Relaxed structures: amorphous SiO2/HfO2 with an oxide layer of 75% Ga and 25% B

Each slab has the added oxide between SiO2 below and HfO2 above. Learned potentials melted, quenched and relaxed it. DFT then relaxed only its middle, for up to 12 steps.

A slab (B2Ga6Hf24O108Si24), relaxed in r2SCAN:
164
Lattice="10.5 0 0 0 10.5 0 0 0 29" pbc="T T F"
O 8.038 7.598 5.47
O 9.515 9.741 5.492
O 1.297 8.131 5.555
O 1.598 0.231 5.719
O 1.614 5.299 5.672
O 8.597 4.931 5.855
O 6.602 9.758 5.949
O 2.584 2.646 5.969
Si 8.099 9.102 6.099
Si 0.568 9.525 6.053
O 4.185 0.449 6.43
Si 8.619 6.443 6.434
Si 1.216 6.733 6.396
O 0.085 3.268 6.467
Si 1.607 3.85 6.477
Si 2.69 1.112 6.552
O 10.165 6.702 6.835
Si 9.147 3.828 6.931
O 7.977 2.748 7.097
Si 5.559 10.349 7.088
O 2.138 6.81 7.731
O 8.351 9.051 7.711
O 0.426 9.484 7.679
O 6.371 1.012 7.835
O 7.773 6.522 7.806
O 2.039 4.202 7.995
O 2.243 1.185 8.121
O 9.152 0.88 8.297
Si 7.746 1.691 8.292
O 5.19 9.317 8.32
O 9.245 4.48 8.439
Si 9.56 9.828 8.467
Si 2.451 5.575 8.743
Si 8.066 5.465 8.987
O 4.051 5.562 8.989
O 6.657 4.666 9.066
Si 2.777 1.283 9.62
Si 4.675 9.523 9.823
O 7.467 1.922 9.894
O 4.05 2.289 9.855
Si 5.373 5.257 9.86
O 3.321 10.34 9.918
O 9.58 9.394 10.038
O 1.79 6.026 10.151
O 8.552 5.958 10.419
O 5.891 6.594 10.599
O 4.12 8.238 10.556
O 5.907 10.268 10.551
O 1.705 1.59 10.77
Si 6.882 0.932 11.054
O 5.098 4.249 11.091
Si 4.618 2.767 11.296
Si 4.815 7.29 11.639
Si 9.092 9.375 11.597
Si 2.067 6.364 11.743
O 8.067 0.14 11.834
O 5.917 1.959 11.945
Si 8.297 6.288 11.968
O 8.441 7.924 12.009
O 3.658 6.234 12.052
O 1.671 7.854 12.339
Si 1.974 1.77 12.373
O 3.498 2.578 12.476
O 1.222 5.259 12.473
O 10.283 9.596 12.667
O 0.666 2.552 12.823
O 9.146 5.179 12.849
O 6.899 5.918 12.799
O 5.409 8.112 12.857
O 2.272 0.524 13.325
Si 0.739 8.546 13.484
Hf 0.336 4.179 13.803
O 5.895 0.322 13.996
O 10.313 7.281 13.981
Ga 7.647 4.655 14.08
Ga 6.365 7.272 14.143
Hf 5.038 2.024 14.499
O 5.752 4.066 14.516
B 6.956 10.251 14.565
O 8.745 3.305 14.682
O 2.003 4.305 14.772
O 7.044 8.889 14.899
O 1.251 9.216 14.902
O 7.961 6.315 15.044
Ga 1.783 0.522 15.142
O 8.038 0.401 15.153
O 5.286 6.326 15.281
Si 9.516 6.735 15.255
B 5.084 5.011 15.361
O 3.304 1.778 15.511
O 0.527 1.857 15.499
O 10.219 5.388 15.836
Hf 9.232 1.893 16.089
Ga 2.702 3.462 16.139
O 5.914 1.908 16.162
O 9.603 7.951 16.305
O 4.282 4.542 16.414
Hf 8.121 9.353 16.685
O 9.653 0.052 17.111
O 1.849 10.395 17.267
O 7.098 7.663 17.485
O 6.59 10.302 17.516
O 1.678 3.73 17.633
Hf 0.498 8.893 17.588
O 9.183 3.202 17.715
O 1.183 6.885 17.676
Hf 0.126 4.984 17.796
O 6.191 3.713 17.922
Hf 5.544 1.572 18.085
Ga 5.058 5.177 18.229
O 4.255 7.08 18.183
Hf 5.456 8.694 18.168
O 3.706 2.151 18.692
O 4.376 10.281 18.679
O 9.37 8.551 18.784
O 9.018 5.481 18.918
Hf 2.515 0.379 19.111
Hf 7.731 3.748 19.15
Hf 2.498 6.781 19.209
O 3.596 4.985 19.285
Hf 8.017 7.221 19.268
Ga 2.501 3.459 19.375
O 1.666 8.856 19.427
O 6.768 1.956 19.611
O 6.531 5.504 19.6
O 1.361 1.913 19.715
O 1.156 5.279 19.677
O 6.445 8.557 19.774
O 2.522 0.101 21.325
O 7.772 0.101 21.329
O 2.519 3.601 21.327
O 7.772 3.601 21.331
O 2.522 7.101 21.324
O 7.774 7.1 21.329
O 5.244 0.101 21.521
O 10.493 0.101 21.517
O 5.242 3.599 21.521
O 10.492 3.602 21.522
O 5.246 7.1 21.52
O 10.493 7.102 21.521
Hf 1.108 1.852 21.808
Hf 6.359 1.851 21.814
Hf 6.359 5.349 21.812
Hf 1.107 5.353 21.808
Hf 1.109 8.851 21.806
Hf 6.36 8.851 21.811
Hf 3.772 0.099 22.911
Hf 9.025 0.1 22.912
Hf 3.771 3.598 22.912
Hf 9.022 3.6 22.915
Hf 3.772 7.1 22.908
Hf 9.023 7.101 22.914
O 4.919 1.85 23.338
O 10.17 1.849 23.335
O 2.477 1.853 23.283
O 7.728 1.853 23.288
O 4.917 5.349 23.334
O 2.476 5.355 23.282
O 7.726 5.352 23.287
O 10.169 5.351 23.336
O 4.919 8.849 23.334
O 2.478 8.854 23.281
O 7.728 8.853 23.286
O 10.171 8.851 23.334

A slab (B2Ga6Hf24O108Si24), relaxed in r2SCAN:
164
Lattice="10.5 0 0 0 10.5 0 0 0 29" pbc="T T F"
O 6.117 7.909 5.52
O 3.55 8.438 5.459
O 8.722 7.001 5.691
O 0.806 8.001 5.653
O 2.307 5.9 5.9
O 5.354 0.035 6.118
Si 2.321 7.546 6.081
Si 4.986 8.916 6.145
O 6.654 5.325 6.161
Si 7.18 6.887 6.251
O 6.625 2.439 6.523
Si 10.06 7.42 6.557
Si 6.469 0.862 7.043
O 7.717 10.283 6.987
O 0.992 3.598 7.094
Si 6.401 3.985 7.104
Si 1.484 5.181 7.148
O 0.138 6.085 7.318
O 9.618 8.591 7.609
O 4.889 4.062 7.673
O 7.299 7.582 7.737
O 2.421 7.739 7.696
O 4.834 8.659 7.752
Si 8.091 9.01 7.974
O 7.447 4.266 8.303
Si 1.266 2.675 8.429
O 2.571 5.163 8.374
O 0.709 1.144 8.541
Si 3.432 8.661 8.546
O 2.777 10.134 8.539
O 2.889 2.609 8.62
O 6.251 1.048 8.668
Si 3.678 4.028 8.74
O 7.792 9.475 9.462
Si 1.736 0.33 9.568
O 0.576 3.522 9.641
Si 7.276 4.789 9.843
Si 6.914 0.251 9.933
O 5.856 5.561 10.044
O 3.58 8.024 9.991
O 3.923 3.758 10.362
O 0.863 9.742 10.376
O 8.383 5.802 10.464
O 2.518 1.257 10.688
O 7.268 3.471 10.743
O 7.983 1.057 10.817
O 5.659 10.228 10.799
Si 0.388 3.79 11.224
Si 3.115 2.661 11.314
O 9.738 7.859 11.311
Si 5.574 6.166 11.537
Si 3.277 7.736 11.545
O 6.174 7.683 11.514
Si 8.102 2.446 11.636
O 0.132 5.337 11.565
Si 0.517 8.785 11.624
O 9.67 2.869 11.747
Si 9.353 6.324 11.661
O 3.973 6.308 11.88
O 1.73 7.749 11.89
O 1.791 3.415 11.957
Si 5.602 9.128 11.976
O 4.038 8.906 12.378
O 6.285 5.24 12.628
O 4.001 2.424 12.653
O 0.336 9.681 12.953
O 7.486 2.291 13.108
O 8.873 6.316 13.237
O 6.5 9.631 13.195
Ga 3.389 3.309 14.072
Ga 8.326 1.467 14.431
Ga 6.126 5.381 14.399
O 2.055 6.161 14.488
Si 10.332 9.631 14.497
O 8.786 10.155 14.509
O 4.421 4.606 14.829
O 5.401 7.09 14.779
O 9.803 2.423 14.87
O 2.039 2.634 15.045
Ga 3.736 6.483 15.077
O 10.36 8.148 15.133
Hf 6.57 9.425 15.091
Hf 9.154 6.518 15.166
O 0.781 0.243 15.308
O 4.584 9.73 15.252
Si 0.669 1.891 15.479
O 7.502 5 15.586
B 1.5 5.658 15.62
O 7.022 0.901 15.7
O 0.197 5.39 15.813
O 7.728 7.927 15.843
B 3.857 9.325 16.255
O 3.266 8.065 16.394
O 2.478 5.489 16.658
O 0.653 2.065 17.159
O 6.055 2.876 17.438
O 3.65 10.131 17.411
O 8.563 2.76 17.545
O 6.199 9.557 17.455
Hf 7.332 4.511 17.598
O 8.772 6.241 17.562
O 6.163 6.346 17.59
Hf 7.339 1.088 17.66
O 8.684 9.873 17.664
O 3.185 2.761 17.879
Hf 7.537 7.997 17.872
Ga 2.253 8.086 17.948
Hf 2.143 0.952 18.08
Ga 2.301 4.395 18.075
O 1.179 9.577 18.105
O 1.11 6.914 18.584
O 0.693 4.314 18.917
Hf 9.957 2.705 18.993
Hf 4.863 2.815 19.055
Hf 10.014 6.069 19.125
Hf 4.947 9.753 19.086
Hf 9.979 9.903 19.138
O 5.971 1.029 19.191
Hf 5.033 6.308 19.21
O 6.033 4.522 19.333
O 3.567 8.014 19.344
O 0.726 1.125 19.494
O 8.713 4.429 19.536
O 3.513 4.766 19.469
O 8.986 8.013 19.515
O 6.148 8.052 19.508
O 3.496 0.9 19.621
O 8.686 1.049 19.553
O 4.654 2.776 21.232
O 9.903 2.774 21.23
O 4.655 6.265 21.23
O 9.903 6.271 21.23
O 4.657 9.766 21.226
O 9.909 9.768 21.23
O 2.124 2.769 21.421
O 7.375 2.771 21.424
O 2.125 6.268 21.421
O 7.376 6.268 21.426
O 2.129 9.769 21.428
O 7.38 9.767 21.418
Hf 3.241 1.02 21.711
Hf 8.493 1.021 21.706
Hf 3.244 4.52 21.712
Hf 8.493 4.52 21.712
Hf 3.244 8.018 21.708
Hf 8.496 8.018 21.712
Hf 0.655 2.769 22.815
Hf 5.906 2.769 22.817
Hf 0.657 6.268 22.815
Hf 5.907 6.267 22.818
Hf 0.656 9.768 22.817
Hf 5.909 9.766 22.81
O 1.8 1.02 23.24
O 4.61 1.021 23.181
O 7.051 1.016 23.231
O 9.857 1.023 23.183
O 1.804 4.516 23.238
O 4.611 4.526 23.191
O 7.055 4.516 23.242
O 9.861 4.526 23.188
O 1.806 8.016 23.238
O 4.613 8.019 23.18
O 7.056 8.02 23.238
O 9.864 8.021 23.187

A slab (B2Ga6Hf24O108Si24), relaxed in r2SCAN:
164
Lattice="10.5 0 0 0 10.5 0 0 0 29" pbc="T T F"
O 10.174 3.996 5.453
O 0.719 6.55 5.521
O 10.313 9.225 5.614
O 9.475 1.37 5.844
O 7.575 3.194 5.755
O 2.319 4.42 5.832
O 6.128 1.006 5.931
O 4.923 3.544 6.106
Si 0.816 5 6.085
Si 9.132 2.937 6.162
Si 0.765 8.012 6.224
O 2.261 8.677 6.285
Si 6.217 2.586 6.432
O 4.152 6.164 6.374
Si 10.264 0.127 6.498
O 5.412 8.695 6.508
Si 3.755 4.588 6.604
O 3.888 0.28 6.684
O 1.303 0.606 6.714
Si 5.433 10.312 6.825
Si 2.505 10.096 7.087
Si 4.936 7.294 7.25
O 0.504 5.069 7.683
O 6.242 6.45 7.697
O 9.269 3.171 7.766
O 0.287 7.834 7.769
O 9.679 10.195 7.961
O 6.409 2.52 8.057
O 8.171 8.088 8.118
O 3.454 4.271 8.168
O 6.099 10.469 8.308
Si 9.619 8.668 8.519
Si 9.75 4.507 8.551
O 4.032 7.667 8.554
O 8.523 5.543 8.677
Si 7.463 6.754 8.69
O 2.544 9.824 8.679
Si 6.594 1.3 9.118
Si 3.342 8.747 9.595
O 8.032 0.897 9.719
Si 3.003 4.239 9.715
O 2.162 5.589 9.857
O 2.003 2.987 10.068
O 10.162 4.2 10.065
O 6.869 6.967 10.149
O 9.796 8.573 10.106
O 5.694 1.782 10.371
O 2.288 8.025 10.57
O 4.313 9.526 10.637
O 10.216 1.757 10.737
Si 0.564 3.109 10.821
O 4.117 4.29 10.92
Si 8.785 1.143 11.127
Si 1.872 6.561 11.084
O 0.294 6.509 11.371
Si 9.94 7.84 11.544
Si 7.028 7.494 11.648
O 6.551 9.023 11.767
Si 6.096 1.882 11.944
O 7.718 1.949 12.05
O 9.175 10.343 12.003
Si 5.074 9.605 12.076
O 8.541 7.402 12.166
O 0.71 3.477 12.408
O 2.617 6.054 12.397
Si 4.194 4.03 12.535
B 10.4 10.081 12.548
O 5.342 0.615 12.611
O 6.138 6.561 12.574
O 0.27 8.773 12.595
O 5.564 3.199 12.683
O 0.737 0.55 12.994
O 2.95 3.143 13.077
B 1.622 3.067 13.329
O 4.369 8.787 13.278
O 4.386 5.07 13.861
Ga 2.777 6.03 14.171
Hf 6.109 6.099 14.438
Si 1.102 0.811 14.556
O 1.234 2.481 14.555
O 7.45 4.827 14.718
Ga 3.47 9.261 14.773
O 2.538 0.246 14.94
O 2.527 7.649 15.061
O 7.308 7.819 15.193
O 1.709 5.074 15.322
O 10.422 0.197 15.447
O 9.868 6.677 15.541
Ga 8.836 5.017 15.821
O 5.001 6.874 16.045
O 4.871 9.924 15.993
O 9.663 3.493 16.106
Ga 5.958 8.513 16.148
Hf 1.179 6.872 16.485
Ga 8.611 7.577 16.519
Hf 0.94 3.612 16.673
O 1.347 1.64 17.253
O 8.056 5.914 17.321
Hf 10.369 0.082 17.421
O 0.868 8.63 17.417
O 8.704 9.064 17.542
O 0.419 5.413 17.649
O 2.815 5.925 17.62
O 8.978 1.431 17.701
O 3.464 8.797 17.936
O 4.004 1.944 17.955
Hf 4.648 0.013 18.059
Hf 4.453 6.942 18.103
O 6.054 8.374 18.056
O 6.616 3.202 18.483
Ga 4.882 3.508 18.688
O 5.558 5.403 18.801
O 6.393 0.294 18.934
O 1.142 3.501 18.916
O 0.975 0.1 19.232
Hf 2.182 1.812 19.16
Hf 7.897 1.826 19.215
Hf 7.577 5.226 19.191
Hf 1.758 5.448 19.348
Hf 1.928 8.78 19.323
Hf 7.622 8.99 19.29
O 0.845 7.149 19.657
O 8.234 7.091 19.748
O 3.496 0.088 19.756
O 3.477 3.678 19.799
O 8.72 3.67 19.795
O 3.43 7.056 19.848
O 8.771 0.01 19.866
O 2.216 1.857 21.436
O 7.467 1.859 21.44
O 2.208 5.343 21.439
O 7.458 5.343 21.441
O 2.215 8.847 21.438
O 7.467 8.847 21.439
O 9.991 1.849 21.63
O 4.742 1.852 21.633
O 9.985 5.345 21.635
O 4.734 5.351 21.64
O 4.737 8.848 21.634
O 9.991 8.844 21.627
Hf 3.626 0.102 21.922
Hf 8.877 0.096 21.921
Hf 3.621 3.6 21.925
Hf 8.867 3.596 21.926
Hf 3.621 7.098 21.926
Hf 8.873 7.095 21.923
Hf 0.958 1.848 23.018
Hf 6.209 1.851 23.023
Hf 0.953 5.344 23.022
Hf 6.205 5.349 23.026
Hf 0.957 8.844 23.018
Hf 6.207 8.848 23.02
O 2.249 0.1 23.387
O 5.061 0.1 23.448
O 7.5 0.101 23.387
O 10.31 0.094 23.445
O 2.245 3.597 23.396
O 7.494 3.6 23.401
O 2.245 7.096 23.393
O 7.497 7.096 23.391
O 5.053 3.6 23.455
O 10.303 3.595 23.452
O 5.056 7.103 23.456
O 10.306 7.097 23.451

A slab (B2Ga6Hf24O108Si24), relaxed in r2SCAN:
164
Lattice="10.5 0 0 0 10.5 0 0 0 29" pbc="T T F"
O 3.506 0.895 5.338
O 6.03 0.002 5.466
O 0.724 1.404 5.489
O 8.492 1.073 5.566
O 3.828 8.836 5.777
Si 4.524 10.298 6.002
Si 2.151 1.126 6.221
Si 9.848 1.529 6.346
O 1.508 7.546 6.339
Si 7.138 0.727 6.411
O 7.426 4.479 6.395
O 4.62 3.964 6.451
O 1.972 4.996 6.548
O 9.909 5.659 6.629
O 9.697 3.078 6.752
Si 2.565 8.672 6.822
O 1.912 10.171 6.943
O 6.497 2.115 6.982
Si 0.924 6.165 7.013
O 2.488 2.455 7.117
Si 6.124 3.7 7.054
Si 3.104 3.962 7.118
Si 8.919 4.444 7.101
O 4.598 0.019 7.64
O 7.571 10.186 7.595
O 9.974 0.565 7.659
O 3.237 8.404 8.296
Si 8.942 10.105 8.477
O 6.092 4.233 8.597
O 3.309 4.565 8.583
O 0.801 6.593 8.582
O 8.658 4.427 8.719
O 9.435 8.549 8.711
Si 4.135 9.627 8.924
Si 10.278 7.408 9.515
Si 7.337 4.014 9.595
O 3.362 0.183 9.931
O 7.29 2.427 9.941
O 5.229 8.855 9.853
O 8.791 0.308 9.957
Si 3.118 4.501 10.151
O 9.178 6.459 10.152
O 1.836 3.504 10.351
O 0.681 7.945 10.709
Si 7.679 1.133 10.819
O 7.235 4.992 10.883
O 2.831 5.929 10.884
O 4.32 4.053 11.178
O 7.181 7.723 11.236
Si 6.101 8.938 11.22
O 6.629 10.469 11.205
Si 8.054 6.349 11.281
Si 2.755 0.261 11.434
O 1.538 1.315 11.661
Si 1.398 2.956 11.814
O 2.48 9.228 11.866
O 10.352 3.36 12.13
Si 1.342 8.121 12.142
O 7.918 1.861 12.265
O 3.838 0.758 12.586
Hf 3.572 5.247 12.611
O 8.779 6.112 12.71
O 5.325 8.777 12.65
O 2.281 3.709 12.967
O 1.968 6.831 13.029
O 0.16 8.72 13.068
Ga 9.78 4.698 13.152
O 5.139 6.282 13.411
B 3.582 0.39 13.847
Si 8.233 2.079 13.793
Si 5.505 7.753 13.906
O 9.382 1.074 14.262
O 8.546 3.642 14.274
O 2.465 10.239 14.351
O 7.019 7.908 14.499
Ga 0.502 9.311 14.674
O 0.164 5.197 14.823
Ga 1.648 6.368 14.816
O 4.521 0.552 14.872
O 7.124 1.569 14.959
O 3.196 5.385 15.097
O 4.621 8.291 15.192
O 9.189 9.026 15.498
O 1.619 8.037 15.634
Si 8.04 7.892 15.718
O 0.458 0.275 15.867
O 4.992 3.494 15.908
Hf 3.342 9.464 16.038
Hf 8.765 0.636 16.1
Hf 9.17 4.554 16.104
O 8.534 6.411 16.099
Hf 5.494 1.64 16.216
Si 4.231 4.913 16.282
O 5.278 6.09 16.746
O 9.29 2.439 16.76
B 0.585 10.256 17.09
O 7.393 8.483 17.166
O 4.111 0.48 17.356
O 6.997 0.814 17.482
O 1.721 9.712 17.544
O 3.373 4.513 17.602
O 7.512 4.13 17.78
O 10.249 4.521 17.841
O 3.636 8.369 17.936
O 9.952 10.293 17.867
Hf 5.536 7.596 18.073
Ga 8.905 3.076 18.494
Ga 1.783 8.068 18.62
Ga 8.708 8.106 18.624
O 10.386 7.358 18.655
O 7.428 6.877 19.064
Hf 3.517 0.174 19.312
O 2.075 6.416 19.332
O 1.829 1.289 19.409
O 5.038 6.296 19.436
Hf 6.842 0.34 19.517
Hf 3.501 4.909 19.494
Hf 6.85 5.042 19.482
Hf 0.27 5.417 19.526
O 8.865 1.575 19.587
O 5.585 9.23 19.594
Hf 0.088 0.455 19.714
O 5.137 1.247 19.746
O 8.682 9.408 19.947
O 5.252 3.898 20.023
O 1.681 4.051 20.037
O 8.824 4.308 20.028
O 1.732 9.297 20.032
O 0.018 5.205 21.648
O 3.503 5.206 21.648
O 7.007 5.205 21.644
O 0.016 10.456 21.652
O 3.511 10.454 21.656
O 7.015 10.455 21.658
O 3.514 2.678 21.849
O 7.019 2.68 21.846
O 0.011 7.93 21.843
O 3.51 7.93 21.849
O 7.012 7.929 21.84
O 0.017 2.679 21.851
Hf 1.765 3.796 22.137
Hf 5.264 3.795 22.13
Hf 8.768 3.794 22.133
Hf 1.761 9.047 22.137
Hf 5.262 9.047 22.14
Hf 8.763 9.047 22.136
Hf 0.017 1.208 23.24
Hf 3.516 1.209 23.239
Hf 7.017 1.212 23.239
Hf 0.011 6.461 23.233
Hf 3.508 6.457 23.234
Hf 7.01 6.459 23.229
O 1.761 5.167 23.61
O 5.258 5.166 23.599
O 8.761 5.168 23.6
O 1.763 10.416 23.611
O 5.265 10.417 23.613
O 8.77 10.416 23.61
O 1.767 2.358 23.667
O 5.268 2.359 23.659
O 8.766 2.359 23.666
O 1.757 7.609 23.663
O 5.263 7.606 23.662
O 8.758 7.609 23.66

A slab (B2Ga6Hf24O108Si24), relaxed in r2SCAN:
164
Lattice="10.5 0 0 0 10.5 0 0 0 28" pbc="T T F"
O 4.682 3.587 5.031
O 3.889 1.062 5.115
O 7.399 4.626 5.143
O 5.248 6.187 5.109
O 4.439 8.883 5.205
O 0.279 1.008 5.548
O 2.062 2.992 5.468
Si 5.783 4.693 5.527
O 9.86 3.636 5.719
Si 3.622 2.554 5.754
O 8.658 9.953 5.804
O 9.553 6.292 5.877
Si 5.192 7.603 5.903
Si 4.602 10.347 5.913
Si 0.587 2.57 6.04
Si 8.778 4.847 6.044
O 6.201 0.14 6.08
O 6.732 8.081 6.18
O 0.325 8.695 6.315
Si 10.162 10.208 6.345
Si 7.301 9.563 6.583
Si 10.303 7.266 6.969
O 5.727 4.439 7.119
O 4.367 7.405 7.274
O 3.867 2.398 7.374
O 4.069 10.345 7.458
O 8.222 4.952 7.59
O 1.017 6.368 7.585
O 0.714 2.523 7.656
O 10.142 0.188 7.899
O 9.318 7.638 8.213
O 7.586 9.566 8.185
Si 6.739 4.906 8.277
Si 4.22 1.172 8.4
Si 10.347 1.604 8.667
Si 4.479 6.776 8.747
O 8.892 2.255 8.94
O 5.915 6.079 8.944
O 5.663 1.224 9.118
O 3.169 5.868 9.057
Si 1.575 6.248 9.148
Si 8.494 8.642 9.171
O 6.769 3.764 9.398
O 3.133 1.106 9.587
O 4.747 8.025 9.779
O 1.591 7.715 9.872
O 7.488 7.723 10.014
O 0.577 1.456 10.065
Si 7.995 2.993 10.069
O 0.726 5.219 10.105
O 9.376 9.466 10.27
Si 6.061 0.915 10.674
Si 6.104 8.276 10.658
O 8.85 4.151 10.802
O 6.408 9.86 10.853
O 7.324 1.863 11.039
Si 3.266 0.68 11.149
Si 2.035 8.311 11.313
O 3.008 9.588 11.25
Si 10.29 4.651 11.354
O 4.749 1.145 11.615
Si 0.652 1.714 11.652
Si 9.805 9.569 11.832
O 0.385 3.263 11.995
O 2.166 1.385 12.081
O 2.927 7.173 12.088
O 5.953 7.576 12.059
O 0.667 8.721 12.083
O 10.106 0.618 12.279
O 10.14 5.749 12.518
O 8.646 8.895 12.79
B 3.236 6.756 13.319
Ga 6.31 6.88 13.609
B 7.74 9.364 13.705
O 7.543 0.155 13.909
O 2.578 3.591 13.865
O 4.481 6.465 13.896
O 7.516 5.641 14.214
Ga 9.398 6.017 14.191
O 5.398 3.516 14.342
O 2.254 6.592 14.301
O 7.059 8.403 14.549
Ga 1.6 4.843 14.63
O 3.738 0.918 14.934
O 10.353 4.571 15.017
O 9.879 7.521 15.094
Hf 3.792 2.884 15.192
O 7.983 2.723 15.328
O 1.605 9.755 15.285
Ga 7.588 0.984 15.503
O 3.994 8.72 15.539
Hf 6.664 4.282 15.644
Si 3.138 10.113 15.667
Hf 3.729 6.777 15.902
Hf 10.358 9.174 16
O 9.444 0.645 16.138
O 2.711 4.859 16.239
Hf 9.906 2.963 16.339
O 5.593 6.067 16.389
Ga 6.968 8.859 16.392
O 1.337 2.188 16.515
O 6.323 0.119 16.575
O 8.31 4.697 16.817
O 5.131 3.367 16.919
O 8.589 9.066 17.215
O 3.207 0.01 17.287
O 2.42 7.145 17.384
O 5.931 8.296 17.797
O 0.147 4.233 17.917
O 0.524 9.348 17.907
O 8.963 2.306 17.987
Hf 2.103 1.544 18.194
Hf 1.889 5.145 18.198
Ga 5.799 6.517 18.264
Hf 9.074 0.293 18.375
O 2.809 3.381 18.571
Hf 5.24 10.122 18.565
Hf 8.546 4.3 18.71
Hf 4.943 3.476 18.92
O 4.216 5.627 18.857
Hf 1.934 8.342 18.903
O 6.871 3.363 18.988
O 7.219 0.44 19.105
O 0.41 1.067 19.138
O 4.165 1.374 19.11
O 7.355 6.055 19.096
O 0.757 6.585 19.169
O 3.839 8.812 19.201
O 2.096 4.867 20.741
O 5.595 4.867 20.741
O 9.09 4.869 20.744
O 2.105 10.118 20.737
O 5.607 10.117 20.742
O 9.101 10.119 20.738
O 2.098 2.147 20.931
O 5.599 2.146 20.938
O 9.098 2.149 20.935
O 2.099 7.396 20.935
O 5.601 7.397 20.937
O 9.1 7.397 20.936
Hf 0.348 1.034 21.217
Hf 3.849 1.033 21.221
Hf 7.349 1.033 21.224
Hf 0.348 6.283 21.224
Hf 3.849 6.283 21.222
Hf 7.348 6.282 21.225
Hf 2.096 3.618 22.324
Hf 5.595 3.621 22.326
Hf 9.095 3.619 22.328
Hf 2.102 8.871 22.323
Hf 5.604 8.87 22.328
Hf 9.102 8.87 22.325
O 0.348 2.472 22.748
O 3.843 2.475 22.747
O 0.341 4.915 22.698
O 3.844 4.918 22.698
O 7.339 4.915 22.701
O 3.851 7.726 22.747
O 0.351 10.166 22.69
O 3.853 10.169 22.698
O 7.355 10.166 22.7
O 7.347 2.472 22.752
O 0.353 7.724 22.751
O 7.353 7.723 22.752

A slab (B2Ga6Hf24O108Si24), relaxed in r2SCAN:
164
Lattice="10.5 0 0 0 10.5 0 0 0 29" pbc="T T F"
O 6.951 3.549 5.418
O 6.337 0.711 5.488
O 8.089 6.135 5.744
O 4.456 2.57 5.788
O 9.718 8.455 5.8
Si 6.037 2.273 5.929
O 7.079 8.586 5.97
O 1.895 8.942 5.952
O 0.237 0.528 6.095
Si 8.378 7.651 6.335
O 2.039 2.406 6.425
Si 7.242 4.876 6.39
Si 0.393 9.435 6.394
Si 6.135 9.835 6.409
O 3.613 6.975 6.479
O 4.548 9.423 6.459
O 5.799 5.492 6.784
Si 3.227 8.515 6.807
O 9.952 2.892 6.916
Si 0.662 1.818 7.001
Si 3.451 2.865 7.044
O 3.433 4.455 7.326
Si 4.321 5.8 7.35
O 6.229 2.314 7.527
O 8.01 4.345 7.735
O 8.595 7.397 7.923
O 6.647 10.227 7.906
O 0.296 9.447 8.007
Si 8.977 3.139 8.198
O 2.76 8.645 8.381
Si 6.831 1.205 8.527
O 3.767 2.085 8.461
O 0.946 1.65 8.612
O 8.358 1.677 8.63
O 4.397 6.359 8.846
Si 1.286 8.733 9.068
O 0.512 7.299 9.245
Si 9.35 7.452 9.385
O 9.852 3.42 9.545
O 6.004 1.484 9.899
Si 4.346 1.569 9.885
Si 0.537 2.395 9.988
O 8.836 6.135 10.149
O 3.889 0.065 10.231
O 8.947 8.818 10.246
Si 4.692 6.561 10.452
O 1.358 9.375 10.468
O 6.303 6.526 10.688
O 7.336 3.999 10.761
O 1.474 3.327 10.926
O 0.335 1.129 10.95
O 4.017 2.626 11.02
O 3.956 7.955 10.976
Si 7.606 5.591 11.064
O 4.181 5.269 11.311
O 8.108 0.747 11.35
Si 3.776 9.527 11.504
Ga 7.421 2.417 11.635
Si 8.688 9.743 11.598
Si 0.975 10.34 11.694
Si 4.207 3.839 12.077
O 2.472 10.167 12.347
O 10.133 9.779 12.434
O 7.605 8.952 12.515
O 5.04 9.738 12.483
Si 1.413 3.357 12.562
O 8.07 5.851 12.595
O 5.552 3.406 12.888
O 2.88 3.845 13.031
O 0.1 4.265 13.003
O 0.895 1.997 13.329
Ga 9.742 5.894 13.308
O 0.597 7.071 13.347
O 8.037 2.75 13.376
Si 6.317 9.365 13.405
Ga 9.8 2.708 13.933
O 6.607 0.155 14.325
Ga 6.623 3.463 14.419
O 5.965 8.142 14.446
O 2.649 8.951 14.745
Hf 0.983 7.968 14.992
O 9.155 5.723 15.065
O 9.298 8.333 15.132
O 6.321 5.137 15.171
O 9.628 3.158 15.635
O 3.336 6.532 15.6
Hf 7.507 6.845 15.634
Hf 4.224 8.438 15.808
O 8.926 0.529 15.858
O 6.365 2.479 15.971
Hf 6.725 0.449 16.286
O 3.651 3.433 16.304
Si 9.236 9.481 16.266
Hf 4.606 5.156 16.409
O 1.078 6.491 16.424
O 0.374 9.467 16.643
O 5.716 7.139 16.799
Hf 10.06 5.032 16.877
B 2.469 6.661 16.914
O 5.226 9.799 16.909
O 7.841 9.068 17.045
O 2.083 0.703 17.123
Hf 9.451 2.053 17.321
O 8.209 6.248 17.347
B 0.92 0.101 17.386
O 2.786 8.027 17.366
O 0.724 3.306 17.494
Hf 2.619 2.605 17.741
O 2.977 5.615 17.716
O 8.451 3.806 17.791
O 7.6 1.335 17.929
O 10.484 0.614 18.228
Hf 6.377 2.947 18.18
O 5.329 4.715 18.242
O 4.699 1.868 18.486
Hf 6.32 8.232 18.625
O 10.158 5.508 18.797
O 4.659 7.372 19.232
Hf 8.352 5.249 19.34
Ga 3.065 8.354 19.304
O 2.794 3.571 19.52
Hf 3.687 5.37 19.634
O 6.255 10.019 19.57
O 3.123 10.147 19.669
Ga 4.724 0.546 19.763
O 7.278 6.904 19.76
O 7.156 3.523 19.872
O 2.242 6.795 19.883
O 0.249 1.569 21.437
O 5.497 1.569 21.443
O 0.249 5.069 21.438
O 5.498 5.069 21.444
O 0.249 8.568 21.439
O 5.499 8.568 21.443
O 2.776 1.564 21.639
O 8.024 1.564 21.639
O 2.776 5.064 21.637
O 8.025 5.065 21.638
O 2.777 8.564 21.635
O 8.027 8.563 21.639
Hf 1.663 3.314 21.922
Hf 6.912 3.314 21.927
Hf 1.663 6.814 21.921
Hf 6.912 6.814 21.927
Hf 1.664 10.314 21.922
Hf 6.913 10.313 21.928
Hf 4.249 1.562 23.028
Hf 9.501 1.563 23.023
Hf 4.248 5.063 23.027
Hf 9.5 5.064 23.024
Hf 4.248 8.562 23.026
Hf 9.501 8.562 23.025
O 0.296 3.315 23.394
O 3.103 3.315 23.45
O 5.544 3.316 23.401
O 8.356 3.314 23.45
O 0.296 6.816 23.396
O 3.103 6.813 23.449
O 5.544 6.817 23.401
O 0.296 10.318 23.395
O 3.104 10.313 23.45
O 5.544 10.316 23.4
O 8.355 6.813 23.452
O 8.356 10.313 23.451
